Relaxed point defects in Ta12MoO33 (C2)

Each is one defect in a periodic cell, named by the atoms that it adds and removes. Nearby atoms may have rearranged, and its site needn't be the most stable one. Unless it was free, the lattice is the bulk crystal's, which may come from another functional.

One O vacancy (Mo3O98Ta36, net moment 0.5 μB), relaxed in r2SCAN:
137
Lattice="0 -11.4629 0 11.1907 5.7315 0.001 -9.8059 -11.4629 14.8545" pbc="T T T"
Mo 0 -10.478 0
Mo 0 -6.75 0
Mo 0 -2.829 0
O 7.737 3.823 0.145
O 1.5 -7.686 0.183
O 1.471 -3.796 0.183
O 7.693 -3.836 0.156
O 7.765 -0.004 0.152
O 1.55 0.053 0.18
Ta 7.828 -5.75 0.676
Ta 7.777 -1.971 0.703
Ta 7.785 1.933 0.707
O 5.964 -5.736 1.188
O 5.99 -1.899 1.246
O 6.004 1.908 1.247
O -0.212 -9.577 1.538
O 3.987 -7.659 1.457
O -0.194 -5.775 1.462
O 3.981 -3.813 1.46
O -0.202 -1.867 1.466
O 4.037 -0.003 1.585
Ta 4.171 -5.736 1.822
Ta 4.214 -9.552 2.052
Ta 4.209 -1.921 2.054
O 8.579 -1.934 2.342
O 8.586 1.935 2.342
O 8.513 -5.733 2.362
O 2.306 -9.551 2.617
O 2.302 -5.732 2.579
O 2.292 -1.9 2.609
Ta 0.634 -9.533 3.411
Ta 0.652 -5.711 3.415
O 0.101 -3.811 3.422
Ta 0.638 -1.887 3.439
O 0.084 -11.462 3.475
O 0.108 -7.629 3.463
O 4.794 -5.733 3.627
O 4.845 -9.39 3.741
O 4.834 -2.08 3.744
O -1.52 -13.364 4.026
O -1.529 -9.549 4.041
O -1.519 -5.723 4.014
Ta -2.015 -11.455 4.302
Ta -2.01 -7.635 4.286
Ta -2.002 -3.813 4.3
O 7.445 -9.522 4.859
O 7.43 -5.728 4.907
O 7.44 -1.928 4.853
O 1.204 -9.566 5.185
O 1.262 -5.716 5.161
O 1.213 -1.917 5.185
Ta 5.474 -5.731 5.331
O 5.529 0.001 5.422
Ta 5.607 -9.553 5.665
Ta 5.604 -1.909 5.665
O 5.665 -7.566 5.78
O 5.665 -3.894 5.78
O -1.235 -11.469 6.024
O -1.22 -7.627 6.011
O -1.203 -3.822 6.012
O 3.722 -9.528 6.306
O 3.764 -5.73 6.337
O 3.72 -1.929 6.307
Ta 2.023 -13.373 7.007
Ta 2.014 -9.551 6.981
Ta 2.029 -5.73 6.993
O 1.507 -7.638 7.134
O 1.515 -3.822 7.147
O 1.493 -11.464 7.151
O -4.903 -15.444 7.427
O -4.903 -7.482 7.427
O -0.122 -13.37 7.722
O -0.13 -9.553 7.708
O -0.108 -5.733 7.705
Ta -0.638 -7.642 7.848
Ta -0.645 -11.461 7.862
Ta -0.63 -3.819 7.874
O -2.337 -15.26 8.549
O -2.379 -11.462 8.519
O -2.336 -7.66 8.548
O 2.605 -13.358 8.844
O 2.588 -9.553 8.843
O 2.619 -5.737 8.832
O -4.28 -13.298 9.076
O -4.28 -9.625 9.075
Ta -4.222 -15.285 9.191
Ta -4.22 -7.64 9.19
O -4.144 -17.193 9.434
Ta -4.089 -11.462 9.524
O 0.18 -15.298 9.67
O 0.123 -11.448 9.694
O 0.171 -7.648 9.67
O -6.045 -11.46 9.949
O -6.06 -15.254 9.997
O -6.055 -7.66 10.002
Ta 3.395 -13.366 10.569
Ta 3.387 -9.544 10.555
Ta 3.4 -5.723 10.553
O 2.904 -11.455 10.841
O 2.905 -7.632 10.829
O 2.914 -3.818 10.814
O -3.46 -15.122 11.115
O -3.449 -7.811 11.111
O -3.409 -11.464 11.229
Ta 0.75 -15.264 11.444
O 1.277 -13.36 11.393
Ta 0.733 -11.442 11.441
O 1.284 -9.543 11.434
Ta 0.747 -7.618 11.416
O 1.301 -5.73 11.381
O -0.921 -15.283 12.238
O -0.908 -7.631 12.246
O -0.917 -11.464 12.276
O -7.194 -19.128 12.514
O -7.201 -15.259 12.514
O -7.128 -11.464 12.493
Ta -2.829 -15.283 12.804
Ta -2.824 -7.652 12.802
Ta -2.787 -11.468 13.033
O -2.652 -17.197 13.271
O 1.597 -15.309 13.317
O -2.602 -13.39 13.398
O 1.579 -11.507 13.393
O -2.596 -9.544 13.396
O 1.587 -7.598 13.389
O -4.605 -19.093 13.609
O -4.619 -15.286 13.608
O -4.58 -11.467 13.668
Ta -6.401 -15.262 14.149
Ta -6.392 -19.165 14.152
Ta -6.444 -11.481 14.18
O -6.309 -21.031 14.699
O -6.38 -17.198 14.703
O -0.165 -17.141 14.675
O -6.352 -13.372 14.711
O -0.116 -13.417 14.672
O -0.086 -9.527 14.672
